Relaxed crystal structures

CaPtBe (P213), relaxed in r2SCAN:
{"group": "P2_13", "cell": {"a": 6.112}, "sites": [["Ca", "4a", 0.1361, 0.1361, 0.1361], ["Pt", "4a", 0.4166, 0.4166, 0.4166], ["Be", "4a", 0.8452, 0.8452, 0.8452]]}

ThPtBe (P213), relaxed in r2SCAN:
{"group": "P2_13", "cell": {"a": 6.201}, "sites": [["Th", "4a", 0.1442, 0.1442, 0.1442], ["Pt", "4a", 0.4265, 0.4265, 0.4265], ["Be", "4a", 0.8409, 0.8409, 0.8409]]}

NaPtP (P213), relaxed in r2SCAN:
{"group": "P2_13", "cell": {"a": 6.239}, "sites": [["Na", "4a", 0.1177, 0.1177, 0.1177], ["Pt", "4a", 0.4055, 0.4055, 0.4055], ["P", "4a", 0.8317, 0.8317, 0.8317]]}

PtGeP (P213), relaxed in r2SCAN:
{"group": "P2_13", "cell": {"a": 5.898}, "sites": [["Ge", "4a", 0.6148, 0.6148, 0.6148], ["Pt", "4a", 0.986, 0.986, 0.986], ["P", "4a", 0.3853, 0.3853, 0.3853]]}

RbPtP (P213), relaxed in r2SCAN:
{"group": "P2_13", "cell": {"a": 6.567}, "sites": [["Rb", "4a", 0.1277, 0.1277, 0.1277], ["Pt", "4a", 0.397, 0.397, 0.397], ["P", "4a", 0.8492, 0.8492, 0.8492]]}

SrPtBe (P213), relaxed in r2SCAN:
{"group": "P2_13", "cell": {"a": 6.316}, "sites": [["Sr", "4a", 0.137, 0.137, 0.137], ["Pt", "4a", 0.4116, 0.4116, 0.4116], ["Be", "4a", 0.8493, 0.8493, 0.8493]]}
